Relaxed surfaces of HgLi2Br4 (Fd-3m)

Miller indices refer to the conventional cell with roughly a = 11.3 Å. A slab's termination, or an adsorbate's site, needn't be the most stable one. Unless it was free, the lattice is the bulk crystal's, which may come from another functional.

A (100) slab (32 Br, 8 Hg and 16 Li atoms), relaxed in r2SCAN+rVV10 with the first 26 atoms held:
56
Lattice="7.976 0 0 0 15.952 0 0 0 25.4198" pbc="T T F"
Br 3.988 0.161 11.186
Br 3.988 3.827 11.186
Br 3.988 8.137 11.186
Br 3.988 11.803 11.186
Li 1.994 1.994 11.3
Li 5.982 1.994 11.3
Li 1.994 9.97 11.3
Li 5.982 9.97 11.3
Br 0 0.161 11.414
Br 0 3.827 11.414
Br 0 8.137 11.414
Br 0 11.803 11.414
Hg 3.988 5.982 12.71
Hg 3.988 13.958 12.71
Br 1.833 1.994 14.006
Br 6.143 1.994 14.006
Br 1.833 9.97 14.006
Br 6.143 9.97 14.006
Li 0 0 14.12
Li 0 3.988 14.12
Li 0 7.976 14.12
Li 0 11.964 14.12
Br 1.833 5.982 14.234
Br 6.143 5.982 14.234
Br 1.833 13.958 14.234
Br 6.143 13.958 14.234
Br 2.105 5.988 8.092
Br 5.871 5.988 8.092
Br 2.105 13.952 8.092
Br 5.871 13.952 8.092
Br 2.393 1.994 8.367
Br 5.583 1.994 8.367
Li 3.988 8.384 8.581
Br 2.061 9.97 8.635
Br 5.915 9.97 8.635
Li 3.988 11.556 8.581
Hg 0 1.994 8.813
Li 3.988 4.584 8.848
Li 3.988 15.356 8.848
Hg 0 6.36 9.569
Hg 0 13.58 9.569
Hg 3.988 9.97 15.558
Hg 3.988 1.994 15.718
Li 2.111 6.415 16.71
Li 5.865 6.415 16.71
Li 2.111 13.525 16.71
Li 5.865 13.525 16.71
Br 0 7.748 16.846
Br 0 12.192 16.846
Hg 0 1.994 17.061
Br 3.988 4.217 17.069
Br 0 4.422 17.115
Br 0 15.518 17.115
Br 3.988 15.723 17.069
Br 3.988 7.957 17.292
Br 3.988 11.983 17.292

A (100) slab (16 Br, 4 Hg and 8 Li atoms), relaxed in r2SCAN+rVV10 with the first 8 atoms held:
28
Lattice="7.976 0 0 0 7.976 0 0 0 25.4198" pbc="T T F"
Hg 1.994 0 11.3
Br 4.149 3.988 12.596
Br 7.815 3.988 12.596
Li 5.982 1.994 12.71
Li 5.982 5.982 12.71
Br 4.149 0 12.824
Br 7.815 0 12.824
Hg 1.994 3.988 14.12
Li 1.994 4.023 6.039
Br 4.145 4.019 6.866
Br 7.819 4.019 6.866
Li 0.366 3.996 9.179
Li 3.622 3.996 9.179
Br 1.994 2.028 9.611
Br 1.994 5.971 9.594
Hg 5.982 0.004 9.838
Br 5.982 2.399 9.86
Br 5.982 5.585 9.889
Br 5.982 1.597 15.531
Hg 5.982 3.992 15.582
Br 5.982 6.387 15.56
Br 1.994 1.983 15.826
Br 1.994 6.016 15.809
Li 0.366 0.008 16.24
Li 3.622 0.008 16.24
Br 4.145 0.031 18.554
Br 7.819 0.031 18.554
Li 1.994 0.035 19.381

A (100) slab (48 Br, 12 Hg and 24 Li atoms), relaxed in r2SCAN+rVV10 with the first 30 atoms held:
84
Lattice="7.976 0 0 0 15.952 0 0 0 31.0597" pbc="T T F"
Hg 3.988 5.982 12.71
Hg 3.988 13.958 12.71
Br 1.833 1.994 14.006
Br 6.143 1.994 14.006
Br 1.833 9.97 14.006
Br 6.143 9.97 14.006
Li 0 0 14.12
Li 0 3.988 14.12
Li 0 7.976 14.12
Li 0 11.964 14.12
Br 1.833 5.982 14.234
Br 6.143 5.982 14.234
Br 1.833 13.958 14.234
Br 6.143 13.958 14.234
Hg 3.988 1.994 15.53
Hg 3.988 9.97 15.53
Br 0 4.149 16.826
Br 0 7.815 16.826
Br 0 12.125 16.826
Br 0 15.791 16.826
Li 1.994 5.982 16.94
Li 5.982 5.982 16.94
Li 1.994 13.958 16.94
Li 5.982 13.958 16.94
Br 3.988 4.149 17.054
Br 3.988 7.815 17.054
Br 3.988 12.125 17.054
Br 3.988 15.791 17.054
Hg 0 1.994 18.35
Hg 0 9.97 18.35
Br 2.184 6.028 8.107
Br 5.792 6.028 8.107
Br 2.187 13.913 8.12
Br 5.789 13.913 8.12
Br 2.395 1.993 8.167
Br 5.581 1.993 8.167
Br 2.081 9.968 8.526
Br 5.895 9.968 8.526
Li 3.988 8.297 8.561
Li 3.988 11.637 8.564
Hg 0 2 8.782
Li 3.988 4.366 8.785
Li 3.988 15.582 8.789
Hg 0 6.448 9.426
Hg 0 13.518 9.443
Li 1.938 9.966 11.015
Li 6.038 9.966 11.015
Br 0 0.145 11.083
Br 0 3.849 11.075
Br 3.988 0.22 11.234
Br 3.988 3.769 11.226
Br 3.988 8.107 11.21
Br 3.988 11.833 11.216
Br 0 8.098 11.421
Br 0 11.847 11.424
Li 2.005 2.001 11.455
Li 5.971 2.001 11.455
Li 3.988 0.102 19.645
Li 3.988 11.861 19.603
Br 2.108 5.98 19.677
Br 5.868 5.98 19.677
Br 2.176 2.009 19.814
Br 5.8 2.009 19.814
Br 2.175 9.967 19.817
Br 5.801 9.967 19.817
Br 2.179 13.964 19.868
Br 5.797 13.964 19.868
Li 3.988 7.858 20.035
Li 3.988 4.132 20.093
Hg 0 5.998 21.307
Hg 0 13.974 21.546
Li 1.891 2.358 22.337
Li 6.085 2.358 22.337
Li 1.909 9.605 22.334
Li 6.067 9.605 22.334
Br 3.988 3.752 22.591
Br 3.988 8.18 22.559
Hg 3.988 13.939 22.603
Br 0 0.3 22.773
Br 3.988 0.42 22.772
Br 3.988 11.511 22.815
Br 0 11.696 22.767
Br 0 3.923 22.936
Br 0 8.066 22.939

A (100) slab (24 Br, 6 Hg and 12 Li atoms), relaxed in r2SCAN+rVV10 with the first 20 atoms held:
42
Lattice="7.976 0 0 0 7.976 0 0 0 31.0597" pbc="T T F"
Br 4.149 3.988 12.596
Br 7.815 3.988 12.596
Li 5.982 1.994 12.71
Li 5.982 5.982 12.71
Br 4.149 0 12.824
Br 7.815 0 12.824
Hg 1.994 3.988 14.12
Br 5.982 1.833 15.416
Br 5.982 6.143 15.416
Li 0 0 15.53
Li 3.988 0 15.53
Br 1.994 1.833 15.644
Br 1.994 6.143 15.644
Hg 5.982 3.988 16.94
Br 0.161 0 18.236
Br 3.827 0 18.236
Li 1.994 1.994 18.35
Li 1.994 5.982 18.35
Br 0.161 3.988 18.464
Br 3.827 3.988 18.464
Li 1.994 3.959 6.14
Br 4.14 3.976 6.974
Br 7.824 3.976 6.974
Li 0.36 3.982 9.315
Li 3.628 3.982 9.315
Br 1.994 1.994 9.576
Br 1.994 5.977 9.558
Hg 5.982 7.971 9.771
Br 5.982 2.382 9.898
Br 5.982 5.583 9.884
Hg 1.994 7.965 11.258
Hg 5.982 7.965 19.802
Br 1.994 2.382 21.162
Br 1.994 5.583 21.175
Hg 1.994 7.971 21.288
Br 5.982 1.994 21.484
Br 5.982 5.977 21.501
Li 4.348 3.982 21.745
Li 7.616 3.982 21.745
Br 0.152 3.976 24.085
Br 3.836 3.976 24.085
Li 5.982 3.959 24.919
